Relaxed structures from a DFT study of gaseous BH2(SMe); name: (methanethiolato)borane

They can include metastable forms and fragments. An ion may have rearranged or come apart. Learned potentials proposed many of the starting structures.

The neutral form of BH2(SMe) (1 B, 1 C, 5 H and 1 S atoms, singlet), relaxed in ωB97X-D3(BJ):
8
pbc="F F F"
B 1.058 0.989 0.647
H 0.46 1.792 -0.003
H 1.987 1.279 1.336
C -0.814 -0.816 -0.486
S 0.604 -0.704 0.634
H -1.671 -1.211 0.06
H -0.571 -1.496 -1.303
H -1.054 0.168 -0.885

The cation of BH2(SMe) (1 B, 1 C, 5 H and 1 S atoms, charge +1, doublet), relaxed in ωB97X-D3(BJ):
8
pbc="F F F"
B 1.004 0.989 0.644
H 0.569 2.094 0.656
H 2.092 0.644 0.314
C -0.79 -0.777 -0.464
S -0.158 -0.36 1.17
H -1.578 -1.514 -0.319
H 0.034 -1.198 -1.05
H -1.174 0.122 -0.951

The neutral form of BH(SMe) (1 B, 1 C, 4 H and 1 S atoms, doublet), relaxed in ωB97X-D3(BJ):
7
pbc="F F F"
B 0.864 -1.424 -0.6
H 1.089 -2.483 -1.093
C -0.355 0.912 0.405
S -0.686 -0.684 -0.403
H 0.226 0.757 1.311
H 0.181 1.568 -0.277
H -1.319 1.354 0.656

The cation of BH(SMe) (1 B, 1 C, 4 H and 1 S atoms, charge +1, singlet), relaxed in ωB97X-D3(BJ):
7
pbc="F F F"
B 0.721 -1.157 -0.851
H 1.803 -1.19 -1.307
C -0.462 0.632 0.492
S -0.802 -1.079 -0.195
H -0.596 0.533 1.567
H 0.544 0.987 0.264
H -1.208 1.274 0.03

The anion of BH(SMe) (1 B, 1 C, 4 H and 1 S atoms, charge -1, singlet), relaxed in ωB97X-D3(BJ):
7
pbc="F F F"
B 0.729 -1.679 -0.311
H 0.41 -2.594 -1.072
C -0.205 0.974 0.36
S -0.544 -0.464 -0.701
H 0.679 0.727 0.953
H -0.014 1.863 -0.248
H -1.056 1.173 1.019
